Relaxed structures from a DFT study of F on O's site in amorphous In-Ga-Zn oxide (In:Ga:Zn = 2:1:1)

They can include metastable forms and reference structures, such as a clean host or a free molecule. Learned potentials proposed many of the starting structures, and made any amorphous part.

A periodic cell (Ga18In36O99Zn18), relaxed in r2SCAN:
171
Lattice="12.996 0 0 0 12.996 0 0 0 12.996" pbc="T T T"
O 10.405 2.257 0.118
O 3.471 1.79 0.245
Zn 4.343 11.27 0.153
O 10.883 12.452 0.174
In 10.778 6.752 0.433
O 6.117 2.468 0.539
O 5.578 12.682 0.548
In 7.408 8.618 0.627
O 8.319 12.844 0.552
In 12.011 3.657 0.89
In 4.829 6.618 0.949
O 9.209 7.886 1.22
O 0.841 10.563 1.171
Ga 9.856 0.673 1.27
Zn 8.75 3.765 1.269
Ga 2.454 9.187 1.262
O 0.686 5.162 1.416
Zn 2.495 4.241 1.454
O 1.086 0.606 1.632
O 10.404 4.9 1.693
In 4.602 1.096 1.829
Zn 5.74 3.97 1.761
O 1.257 7.881 1.845
O 6.612 10.151 1.772
O 3.468 10.696 1.823
Zn 7.034 12.015 1.792
O 3.965 8.219 1.885
O 6.543 7.238 2.007
O 8.921 2.095 2.283
O 4.19 5.171 2.281
O 11.65 7.39 2.296
O 7.407 4.444 2.632
In 12.8 9.369 2.619
In 1.852 11.967 2.583
O 10.881 10.135 2.672
O 11.975 2.668 2.775
O 2.58 2.977 2.865
O 10.483 0.215 2.972
In 4.956 9.644 2.97
O 5.411 2.524 3.122
In 9.911 8.339 3.07
In 0.299 6.357 3.2
In 0.858 1.986 3.349
Ga 7.276 6.15 3.289
O 3.656 12.943 3.288
O 6.897 0.001 3.485
Ga 10.237 5.015 3.529
In 7.364 2.141 3.646
Ga 10.533 1.925 3.715
O 9.029 6.42 3.915
O 1.119 10.52 3.854
Zn 10.397 11.52 3.862
Zn 3.928 6.247 3.996
Zn 3.952 3.175 4.204
O 9.6 3.495 4.362
O 11.819 5.344 4.36
O 1.976 6.086 4.435
O 1.228 0.311 4.583
O 0.007 8.131 4.553
O 6.004 10.162 4.656
O 6.314 6.489 4.842
O 3.842 8.098 4.811
Ga 6.868 11.833 4.941
Ga 3.106 0.339 5.012
O 9.762 8.835 5.038
O 0.78 3.058 5.245
O 8.71 11.577 5.224
O 4.174 4.744 5.36
O 11.59 11.288 5.489
O 10.742 1.432 5.554
O 3.904 1.843 5.633
O 7.169 2.713 5.664
In 1.826 7.912 5.706
In 0.698 11.508 5.664
In 2.029 4.541 5.94
Zn 8.935 7.051 5.862
In 5.627 8.425 5.861
In 11.691 9.059 5.91
O 2.819 11.838 6.063
Ga 11.818 5.495 6.194
Zn 12.414 2.304 6.318
In 6.131 4.902 6.297
O 5.824 12.5 6.327
Zn 10.279 12.687 6.273
In 9.233 3.181 6.427
Zn 8.953 10.072 6.444
O 10.764 6.926 6.63
O 7.651 8.515 6.647
O 0.494 6.005 6.68
In 5.701 1.611 6.806
O 0.755 9.561 6.76
O 8.236 5.127 6.872
O 11.235 3.956 6.999
O 4.698 9.448 7.503
In 4.253 11.617 7.525
O 10.555 9.509 7.649
O 2.398 7.436 7.744
O 5.791 6.796 7.798
O 5.47 3.682 7.922
O 9.463 12.11 7.893
O 2.301 4.381 7.997
O 4.184 1.029 8.242
O 12.635 1.84 8.175
O 12.748 11.832 8.226
O 9.649 2.324 8.262
Ga 7.221 7.892 8.328
Zn 10.537 7.705 8.384
O 7.002 1.299 8.497
Ga 3.8 8.242 8.576
In 1.013 6.008 8.692
In 1.124 10.23 8.709
In 3.451 2.888 8.803
Ga 11.341 3.104 8.829
Zn 8.594 5.219 8.797
O 2.34 11.983 8.87
In 10.934 11.095 9.031
Zn 5.369 5.429 9.147
O 8.782 7.168 9.073
In 0.827 0.481 9.187
In 8.852 0.619 9.26
O 12.613 4.513 9.536
O 12.068 7.195 9.548
O 5.081 11.595 9.534
Zn 5.552 0.455 9.559
O 7.319 9.119 9.645
Zn 6.852 2.909 9.651
O 2.906 9.481 9.774
O 9.994 4.546 9.919
O 7.056 4.849 10.044
O 4.204 7.207 10.117
O 1.954 2.107 10.207
O 4.168 4.354 10.272
O 12.901 9.956 10.425
Zn 3.359 11.471 10.425
Ga 11.328 5.678 10.544
O 10.224 9.611 10.52
O 10.372 12.599 10.464
O 11.212 2.453 10.602
O 1.472 5.97 10.794
Ga 8.704 8.301 10.813
In 6.469 10.572 10.768
O 5.547 1.88 10.851
O 8.315 2.034 10.917
Ga 11.719 8.52 10.932
O 7.532 12.375 10.869
In 0.862 3.748 11.095
Ga 3.278 5.696 11.168
O 0.395 12.838 11.287
Ga 9.659 3.207 11.394
O 10.198 7.135 11.396
Ga 3.588 8.583 11.381
In 11.624 0.864 11.824
Ga 7.281 5.454 11.817
O 7.409 7.288 11.889
O 4.936 9.753 11.973
In 9.335 11.558 12.017
In 4.562 3.183 12.145
O 8.117 9.864 12.082
In 0.827 10.817 12.125
O 2.739 11.948 12.157
In 6.947 0.97 12.29
O 11.973 5.193 12.258
O 2.125 9.111 12.402
O 2.68 4.294 12.456
O 8.688 4.448 12.466
O 3.322 6.95 12.532
In 1.752 0.914 12.65
O 0.225 2.45 12.6
O 12.398 8.065 12.578
O 5.676 5.088 12.722
In 1.026 6.817 12.93

A periodic cell (FGa18In36O98Zn18, charge +1), relaxed in r2SCAN:
171
Lattice="12.996 0 0 0 12.996 0 0 0 12.996" pbc="T T T"
O 10.388 2.236 0.104
O 3.471 2.53 0.226
Zn 4.38 11.375 0.17
O 10.972 12.487 0.328
O 6.616 2.776 0.407
In 10.684 6.669 0.447
O 8.3 12.77 0.486
O 5.403 12.992 0.607
In 7.418 8.69 0.705
In 4.872 6.648 0.95
In 11.966 3.576 0.988
Ga 2.459 9.05 1.13
O 0.783 10.573 1.116
Zn 8.536 3.696 1.167
Ga 9.769 0.67 1.313
Zn 2.472 4.081 1.339
O 9.189 7.892 1.262
O 1.958 0.577 1.387
O 6.335 10.271 1.522
O 0.604 4.904 1.637
O 10.35 4.818 1.713
O 1.229 7.758 1.7
O 3.429 10.601 1.7
Zn 5.715 3.93 1.815
Zn 6.838 12.146 1.771
In 4.025 1.184 1.873
O 3.895 8.13 1.944
O 6.527 7.334 2.106
O 4.14 5.121 2.173
O 8.875 2.09 2.258
O 11.645 7.312 2.273
In 12.799 9.293 2.508
In 1.893 11.874 2.525
O 7.363 4.455 2.69
O 10.882 10.085 2.654
O 11.984 2.468 2.809
O 2.672 2.849 2.905
O 10.329 0.151 3.032
O 5.364 2.407 2.998
In 4.872 9.641 2.957
In 9.96 8.273 3.11
In 0.273 6.285 3.231
Ga 7.281 6.166 3.319
O 3.776 12.705 3.375
In 0.872 2.16 3.534
Ga 10.187 4.921 3.544
O 6.993 12.948 3.518
In 7.317 2.073 3.623
Ga 10.529 1.819 3.798
O 1.12 10.444 3.794
Zn 3.881 6.263 3.886
O 9.049 6.382 3.938
Zn 10.347 11.433 3.881
Zn 4.072 3.179 4.243
O 1.226 0.288 4.379
O 9.597 3.388 4.402
O 11.78 5.264 4.379
O 1.993 6.085 4.44
O 0.008 8.096 4.508
O 6.094 10.121 4.553
O 3.903 8.143 4.707
Ga 3.095 0.321 4.949
O 6.403 6.516 4.912
Ga 6.897 11.788 4.947
O 9.791 8.835 5.058
O 4.225 4.771 5.329
O 8.73 11.56 5.309
O 0.844 3.106 5.391
O 11.579 11.251 5.486
In 0.648 11.495 5.55
O 10.838 1.368 5.613
O 3.898 1.806 5.632
O 7.126 2.695 5.642
In 1.881 7.985 5.585
In 5.699 8.424 5.799
Zn 8.937 7.054 5.866
In 11.719 9.013 5.925
In 2.121 4.617 6.038
O 2.671 11.899 6.054
Ga 11.819 5.471 6.207
O 5.799 12.463 6.31
Zn 10.308 12.644 6.328
Zn 12.422 2.319 6.397
In 6.134 4.949 6.374
In 9.204 3.14 6.471
Zn 9.001 10.064 6.51
O 10.772 6.918 6.633
O 0.493 5.968 6.696
O 7.699 8.54 6.671
O 0.763 9.557 6.714
In 5.699 1.582 6.796
O 8.249 5.074 6.913
O 11.228 3.943 7.025
O 4.714 9.496 7.382
In 4.177 11.607 7.386
O 2.537 7.359 7.515
O 10.605 9.527 7.698
O 5.849 6.83 7.768
O 5.475 3.748 8.032
O 9.519 12.106 7.983
O 2.384 4.375 8.09
O 12.763 11.854 8.242
O 4.276 1.005 8.333
O 12.732 1.909 8.253
O 9.74 2.272 8.279
Ga 7.243 7.943 8.35
O 7.095 1.378 8.41
Zn 10.53 7.712 8.378
Ga 3.846 8.229 8.423
In 1.08 6.077 8.664
In 1.124 10.239 8.661
Ga 11.361 3.148 8.846
Zn 8.618 5.236 8.817
O 2.437 11.958 8.859
In 3.553 2.903 8.953
O 8.786 7.182 9.098
In 10.981 11.098 9.123
In 0.877 0.454 9.173
In 8.88 0.631 9.294
Zn 5.362 5.575 9.268
F 5.183 11.46 9.299
O 12.674 4.618 9.549
Zn 5.73 0.484 9.56
Zn 6.898 2.98 9.575
O 12.015 7.258 9.556
O 7.445 9.213 9.635
O 2.896 9.437 9.608
O 10.062 4.523 9.875
O 4.35 7.285 9.963
O 7.076 4.919 10.084
O 1.978 2.086 10.331
O 4.121 4.456 10.432
O 12.926 10.021 10.424
Zn 3.417 11.271 10.399
Ga 11.327 5.736 10.54
O 1.57 6.669 10.566
O 10.318 12.581 10.601
O 11.384 2.527 10.668
O 10.289 9.626 10.679
O 7.148 12.553 10.713
O 5.559 1.989 10.798
Ga 8.779 8.313 10.828
In 6.592 10.58 10.847
O 8.371 2.073 10.886
Ga 11.843 8.545 10.96
In 0.58 3.616 11.127
Ga 3.09 5.814 11.112
Ga 3.577 8.563 11.24
O 0.422 12.865 11.246
Ga 9.721 3.222 11.412
O 10.155 7.054 11.422
O 4.788 10.026 11.664
Ga 7.436 5.581 11.814
In 11.679 0.863 11.906
O 7.443 7.421 11.907
O 2.88 12.12 12.014
In 4.972 3.427 12.126
In 0.941 10.945 12.1
O 8.153 9.956 12.157
In 9.584 11.421 12.215
In 6.964 1.024 12.312
O 2.009 4.767 12.343
O 12.03 5.159 12.254
O 2.217 9.256 12.299
In 2.034 1.09 12.352
O 8.854 4.579 12.439
O 3.539 7.047 12.421
O 12.369 7.976 12.604
O 0.24 2.321 12.743
O 5.858 5.247 12.755
In 0.851 6.523 12.906

A periodic cell (FGa18In36O98Zn18, charge +1), relaxed in HSE06:
171
Lattice="12.996 0 0 0 12.996 0 0 0 12.996" pbc="T T T"
O 10.392 2.247 0.137
Zn 4.34 11.397 0.112
O 3.462 2.55 0.223
O 10.931 12.518 0.342
O 6.57 2.773 0.406
In 10.679 6.669 0.451
O 8.276 12.817 0.491
O 5.385 12.991 0.584
In 7.458 8.68 0.673
In 11.966 3.578 1.01
In 4.886 6.635 0.965
Ga 2.5 9.01 1.111
O 0.778 10.595 1.083
Zn 8.524 3.725 1.199
O 2.013 0.541 1.329
Ga 9.748 0.719 1.327
O 9.212 7.904 1.273
Zn 2.47 4.081 1.364
O 6.383 10.24 1.497
O 10.364 4.832 1.73
O 0.592 4.918 1.662
O 1.235 7.765 1.681
O 3.458 10.571 1.66
Zn 6.814 12.127 1.729
In 4.028 1.193 1.849
Zn 5.729 3.92 1.844
O 3.904 8.102 1.981
O 6.539 7.357 2.086
O 4.145 5.118 2.182
O 8.823 2.106 2.265
O 11.667 7.329 2.266
In 12.822 9.305 2.465
In 1.929 11.86 2.469
O 7.363 4.511 2.675
O 10.919 10.092 2.664
O 12.012 2.468 2.828
O 2.663 2.829 2.916
In 4.921 9.63 2.896
O 10.298 0.191 3.045
O 5.37 2.386 3.001
In 9.997 8.288 3.102
Ga 7.278 6.2 3.319
In 0.259 6.298 3.254
O 3.783 12.696 3.325
O 6.969 12.873 3.497
In 7.296 1.956 3.625
In 0.878 2.171 3.589
Ga 10.18 4.933 3.559
O 1.139 10.448 3.732
Ga 10.564 1.832 3.834
Zn 3.859 6.251 3.905
O 9.049 6.407 3.935
Zn 10.379 11.459 3.869
Zn 4.078 3.158 4.255
O 1.256 0.282 4.351
O 9.641 3.392 4.418
O 11.769 5.294 4.395
O 1.966 6.072 4.461
O 0.028 8.117 4.521
O 6.072 10.094 4.533
O 3.874 8.107 4.753
Ga 3.125 0.294 4.908
O 6.383 6.525 4.908
Ga 6.898 11.749 4.945
O 9.826 8.853 5.039
O 4.212 4.753 5.349
O 8.73 11.554 5.306
O 0.86 3.097 5.433
O 11.619 11.272 5.476
In 0.688 11.477 5.472
O 10.874 1.356 5.626
O 3.945 1.753 5.605
O 7.201 2.515 5.631
In 1.878 7.977 5.6
Zn 8.963 7.114 5.835
In 5.678 8.42 5.787
In 11.738 9.048 5.915
O 2.694 11.872 6.005
In 2.106 4.629 6.06
Ga 11.798 5.468 6.227
O 5.799 12.421 6.311
Zn 10.331 12.639 6.349
Zn 12.418 2.335 6.443
In 6.093 5.016 6.423
In 9.182 3.115 6.47
Zn 9.011 10.062 6.501
O 10.758 6.919 6.637
O 7.691 8.544 6.65
O 0.471 5.942 6.733
O 0.772 9.595 6.706
In 5.714 1.539 6.796
O 8.196 4.996 6.927
O 11.209 3.943 7.045
In 4.171 11.561 7.346
O 4.701 9.477 7.371
O 2.5 7.362 7.525
O 10.619 9.541 7.672
O 5.864 6.831 7.769
O 5.466 3.784 8.048
O 9.51 12.119 7.997
O 2.382 4.379 8.098
O 4.276 1.061 8.335
O 12.725 1.914 8.293
O 9.735 2.258 8.274
Ga 7.256 7.946 8.331
O 12.712 11.857 8.342
O 7.085 1.378 8.427
Zn 10.551 7.731 8.377
Ga 3.803 8.242 8.418
In 1.071 6.056 8.688
In 1.096 10.271 8.656
Zn 8.618 5.232 8.815
O 2.415 11.978 8.807
Ga 11.337 3.139 8.872
In 3.558 2.93 8.959
O 8.795 7.18 9.073
In 10.931 11.089 9.142
In 0.851 0.457 9.202
In 8.871 0.644 9.299
Zn 5.359 5.598 9.303
F 5.183 11.483 9.253
Zn 5.712 0.501 9.567
Zn 6.869 2.991 9.573
O 12.673 4.601 9.59
O 12.011 7.231 9.567
O 7.453 9.202 9.626
O 2.877 9.46 9.59
O 10.06 4.509 9.882
O 4.346 7.316 9.941
O 7.078 4.932 10.093
O 1.972 2.099 10.346
Zn 3.419 11.283 10.337
O 12.974 9.992 10.449
O 4.101 4.476 10.456
Ga 11.317 5.721 10.56
O 1.573 6.665 10.569
O 10.315 9.558 10.61
O 10.281 12.568 10.619
O 11.345 2.506 10.69
O 7.119 12.552 10.731
O 5.546 2.01 10.808
Ga 8.806 8.292 10.8
In 6.613 10.576 10.819
O 8.359 2.063 10.898
Ga 11.881 8.535 10.947
Ga 3.081 5.836 11.149
In 0.589 3.62 11.152
Ga 3.601 8.584 11.223
O 0.407 12.878 11.267
Ga 9.703 3.212 11.43
O 10.134 7.007 11.435
O 4.806 10.052 11.618
Ga 7.441 5.584 11.819
In 11.673 0.868 11.931
O 7.466 7.428 11.899
O 2.869 12.134 11.944
In 4.962 3.445 12.134
O 8.184 9.972 12.133
In 0.969 10.947 12.084
In 9.521 11.496 12.245
In 6.935 1.043 12.306
In 2.033 1.101 12.333
O 12.022 5.147 12.279
O 2.257 9.271 12.296
O 1.996 4.798 12.37
O 3.607 7.077 12.412
O 8.836 4.56 12.45
O 12.354 7.945 12.595
O 0.235 2.333 12.751
O 5.861 5.256 12.751
In 0.804 6.492 12.943

A periodic cell (Ga18In36O99Zn18), relaxed in r2SCAN:
171
Lattice="12.996 0 0 0 12.996 0 0 0 12.996" pbc="T T T"
O 10.38 2.258 0.127
O 3.461 2.496 0.219
Zn 4.407 11.311 0.163
O 10.842 12.489 0.264
O 6.619 2.766 0.406
In 10.678 6.684 0.439
In 7.397 8.71 0.643
O 8.236 12.811 0.602
O 5.379 12.963 0.61
In 4.88 6.633 0.941
In 11.97 3.576 1.01
O 0.771 10.594 1.131
Zn 8.556 3.683 1.177
O 9.168 7.901 1.238
Ga 2.489 9.003 1.153
Ga 9.763 0.657 1.34
Zn 2.462 4.083 1.327
O 1.939 0.568 1.424
O 0.596 4.92 1.628
O 6.371 10.257 1.596
O 10.351 4.824 1.718
O 1.218 7.754 1.7
O 3.441 10.557 1.71
Zn 5.716 3.923 1.795
Zn 6.792 12.145 1.826
In 4.017 1.166 1.876
O 3.898 8.076 2.01
O 6.543 7.32 2.059
O 4.142 5.107 2.166
O 8.903 2.095 2.31
O 11.63 7.323 2.27
In 12.806 9.302 2.512
In 1.916 11.844 2.536
O 7.361 4.444 2.688
O 10.9 10.095 2.67
O 12.008 2.474 2.838
O 2.657 2.851 2.889
O 10.378 0.158 3.039
O 5.357 2.404 2.982
In 4.881 9.626 2.985
In 9.936 8.299 3.079
In 0.265 6.295 3.221
Ga 7.273 6.165 3.294
O 3.804 12.664 3.367
Ga 10.185 4.946 3.545
In 0.895 2.103 3.557
In 7.302 2.085 3.636
O 6.975 12.969 3.558
Ga 10.522 1.842 3.796
O 1.145 10.43 3.822
Zn 3.881 6.28 3.874
O 9.032 6.395 3.926
Zn 10.367 11.443 3.887
Zn 4.055 3.183 4.222
O 1.293 0.258 4.443
O 9.607 3.42 4.414
O 11.778 5.281 4.38
O 1.989 6.106 4.431
O 0.006 8.103 4.505
O 6.08 10.127 4.597
O 3.889 8.154 4.74
O 6.348 6.499 4.865
Ga 3.183 0.24 4.986
O 9.79 8.835 5.033
Ga 6.892 11.799 4.976
O 4.2 4.766 5.324
O 8.732 11.555 5.295
O 0.841 3.102 5.394
O 11.611 11.27 5.481
O 10.811 1.385 5.621
O 3.933 1.784 5.576
In 1.871 8.001 5.595
In 0.702 11.484 5.595
O 7.122 2.702 5.659
In 5.694 8.4 5.809
Zn 8.953 7.05 5.855
In 11.715 9.033 5.904
In 2.097 4.64 6.02
O 2.779 11.815 6.093
Ga 11.807 5.48 6.209
O 5.798 12.487 6.327
Zn 10.316 12.639 6.324
Zn 12.407 2.333 6.399
In 6.13 4.943 6.357
In 9.205 3.147 6.468
Zn 8.985 10.049 6.485
O 10.769 6.926 6.634
O 7.703 8.501 6.644
O 0.48 5.992 6.687
O 0.759 9.561 6.734
In 5.67 1.612 6.82
O 8.25 5.08 6.894
O 11.221 3.951 7.034
O 4.779 9.433 7.439
In 4.272 11.539 7.49
O 2.49 7.414 7.555
O 10.588 9.53 7.651
O 5.855 6.784 7.754
O 5.469 3.759 8.018
O 9.49 12.104 7.959
O 2.351 4.454 8.078
O 12.742 11.842 8.227
O 4.158 1.14 8.287
O 12.696 1.909 8.255
O 9.691 2.288 8.294
Ga 7.245 7.903 8.325
Zn 10.513 7.735 8.381
O 7.019 1.321 8.478
Ga 3.829 8.225 8.468
In 1.025 6.121 8.674
In 1.137 10.246 8.688
Zn 8.61 5.215 8.809
In 3.462 2.966 8.927
Ga 11.336 3.149 8.862
O 2.365 11.991 8.87
O 8.784 7.151 9.083
In 10.962 11.091 9.09
In 0.832 0.455 9.187
Zn 5.368 5.533 9.25
In 8.856 0.61 9.299
O 5.158 11.623 9.433
Zn 5.546 0.491 9.537
O 12.019 7.251 9.536
Zn 6.912 2.935 9.613
O 12.663 4.616 9.552
O 7.428 9.181 9.589
O 2.95 9.477 9.655
O 10.055 4.518 9.882
O 4.323 7.235 9.979
O 7.072 4.875 10.084
O 1.937 2.099 10.345
O 4.112 4.428 10.434
O 12.949 9.999 10.437
Zn 3.461 11.404 10.369
Ga 11.316 5.74 10.537
O 10.282 9.58 10.545
O 10.405 12.618 10.53
O 1.55 6.651 10.589
O 11.39 2.535 10.687
In 6.528 10.605 10.702
Ga 8.755 8.338 10.816
O 5.59 1.889 10.857
O 8.379 2.078 10.903
Ga 11.818 8.548 10.947
O 7.547 12.43 10.885
In 0.562 3.623 11.149
Ga 3.106 5.831 11.099
Ga 3.63 8.596 11.282
O 0.428 12.858 11.279
Ga 9.726 3.223 11.433
O 10.156 7.064 11.412
Ga 7.428 5.561 11.808
O 4.928 9.877 11.829
In 11.669 0.851 11.915
O 7.434 7.39 11.881
O 2.881 12.084 12.044
In 4.96 3.388 12.117
O 8.144 9.912 12.076
In 0.957 10.914 12.106
In 9.331 11.603 12.076
In 6.964 0.998 12.328
O 2.023 4.765 12.348
O 12.028 5.161 12.251
O 2.229 9.233 12.331
In 2.011 1.067 12.371
O 3.537 7.046 12.436
O 8.853 4.582 12.45
O 12.363 7.982 12.591
O 5.838 5.219 12.733
O 0.232 2.315 12.767
In 0.852 6.532 12.877

A periodic cell (Ga18In36O99Zn18), relaxed in HSE06:
171
Lattice="12.996 0 0 0 12.996 0 0 0 12.996" pbc="T T T"
Zn 4.346 11.333 0.104
O 10.379 2.276 0.161
O 3.452 2.51 0.216
O 10.782 12.529 0.272
O 6.557 2.769 0.4
In 10.678 6.693 0.44
In 7.453 8.714 0.627
O 8.197 12.874 0.604
O 5.352 12.951 0.588
In 11.973 3.577 1.032
In 4.943 6.598 0.957
Ga 2.634 8.84 1.114
O 0.607 10.762 1.083
Zn 8.553 3.715 1.212
O 9.226 7.952 1.242
Ga 9.736 0.71 1.349
O 1.996 0.548 1.367
Zn 2.464 4.083 1.355
O 6.42 10.231 1.599
O 3.428 10.48 1.648
O 10.367 4.842 1.735
O 0.586 4.939 1.651
O 1.25 7.766 1.674
Zn 5.716 3.887 1.828
Zn 6.768 12.138 1.793
In 4.015 1.161 1.851
O 6.624 7.283 2
O 3.992 8.024 2.099
O 4.157 5.095 2.166
O 8.864 2.117 2.329
O 11.674 7.341 2.257
In 12.838 9.325 2.411
In 1.916 11.818 2.437
O 7.351 4.455 2.694
O 10.945 10.083 2.7
O 12.037 2.473 2.858
O 2.645 2.827 2.901
O 10.349 0.193 3.043
O 5.354 2.361 2.988
In 4.902 9.684 2.952
In 9.988 8.297 3.082
In 0.262 6.313 3.249
Ga 7.28 6.167 3.301
O 3.814 12.6 3.292
O 6.964 12.916 3.545
In 7.283 2.005 3.644
In 0.902 2.1 3.613
Ga 10.195 4.95 3.562
O 1.171 10.41 3.729
Ga 10.552 1.849 3.825
Zn 3.874 6.276 3.899
O 9.038 6.399 3.926
Zn 10.421 11.47 3.865
Zn 4.054 3.148 4.235
O 1.335 0.231 4.4
O 9.653 3.421 4.434
O 11.778 5.31 4.402
O 1.973 6.079 4.449
O 0.031 8.111 4.534
O 6.049 10.115 4.596
O 6.314 6.494 4.849
O 3.848 8.116 4.817
Ga 3.225 0.177 4.92
O 9.82 8.817 5.025
Ga 6.91 11.771 4.975
O 4.188 4.731 5.342
O 8.744 11.536 5.286
O 0.86 3.077 5.439
O 3.985 1.701 5.53
O 11.666 11.288 5.466
In 0.763 11.435 5.488
O 10.844 1.369 5.629
In 1.858 7.968 5.635
O 7.167 2.596 5.652
Zn 8.976 7.059 5.849
In 5.669 8.39 5.802
In 11.732 9.066 5.888
In 2.085 4.637 6.041
O 2.823 11.766 6.041
Ga 11.8 5.484 6.236
O 5.825 12.456 6.33
Zn 10.35 12.623 6.341
Zn 12.396 2.344 6.441
In 6.098 4.984 6.388
In 9.189 3.143 6.468
Zn 8.987 10.02 6.45
O 7.684 8.489 6.62
O 0.475 5.966 6.726
O 10.762 6.922 6.66
O 0.771 9.602 6.727
In 5.682 1.582 6.814
O 8.216 5.047 6.891
O 11.209 3.955 7.053
O 4.778 9.409 7.447
In 4.297 11.498 7.445
O 2.449 7.42 7.596
O 10.592 9.551 7.616
O 5.859 6.783 7.77
O 5.469 3.785 8.027
O 9.477 12.136 7.967
O 2.352 4.454 8.086
O 4.164 1.194 8.279
O 12.678 1.919 8.293
O 9.675 2.295 8.289
Ga 7.247 7.91 8.313
O 12.667 11.846 8.34
Zn 10.534 7.771 8.393
O 7.012 1.326 8.482
Ga 3.788 8.247 8.482
In 1.026 6.098 8.709
In 1.095 10.294 8.681
Zn 8.618 5.227 8.802
O 2.318 12.031 8.814
In 3.467 2.99 8.944
Ga 11.311 3.146 8.89
O 8.788 7.163 9.064
In 10.89 11.087 9.106
In 0.786 0.461 9.213
In 8.845 0.633 9.3
Zn 5.364 5.545 9.274
O 5.148 11.633 9.388
Zn 5.531 0.506 9.525
O 12.027 7.221 9.546
Zn 6.883 2.947 9.608
O 12.668 4.599 9.597
O 7.427 9.179 9.584
O 2.926 9.516 9.643
O 10.055 4.512 9.887
O 4.297 7.274 9.996
O 7.083 4.889 10.078
Zn 3.436 11.443 10.293
O 1.937 2.121 10.362
O 4.088 4.468 10.45
O 10.317 9.494 10.464
O 0.008 9.966 10.466
Ga 11.311 5.726 10.556
O 1.548 6.645 10.62
O 10.341 12.601 10.555
O 11.337 2.511 10.706
In 6.526 10.611 10.666
O 5.557 1.915 10.849
Ga 8.775 8.326 10.798
O 8.354 2.075 10.913
Ga 11.869 8.533 10.934
O 7.483 12.444 10.9
In 0.589 3.638 11.177
Ga 3.118 5.886 11.153
Ga 3.636 8.645 11.27
O 0.404 12.886 11.289
O 10.143 7.021 11.424
Ga 9.702 3.212 11.451
Ga 7.436 5.567 11.799
O 4.937 9.915 11.795
In 11.649 0.851 11.931
O 7.463 7.399 11.883
O 2.859 12.104 11.976
In 4.933 3.408 12.116
O 8.177 9.927 12.05
In 0.966 10.924 12.101
In 9.257 11.672 12.111
In 6.915 1.023 12.319
O 12.029 5.152 12.273
In 2.001 1.083 12.351
O 2.036 4.8 12.384
O 2.256 9.262 12.355
O 8.831 4.564 12.462
O 3.591 7.114 12.484
O 12.354 7.958 12.59
O 5.829 5.231 12.678
O 0.223 2.337 12.769
In 0.803 6.492 12.906
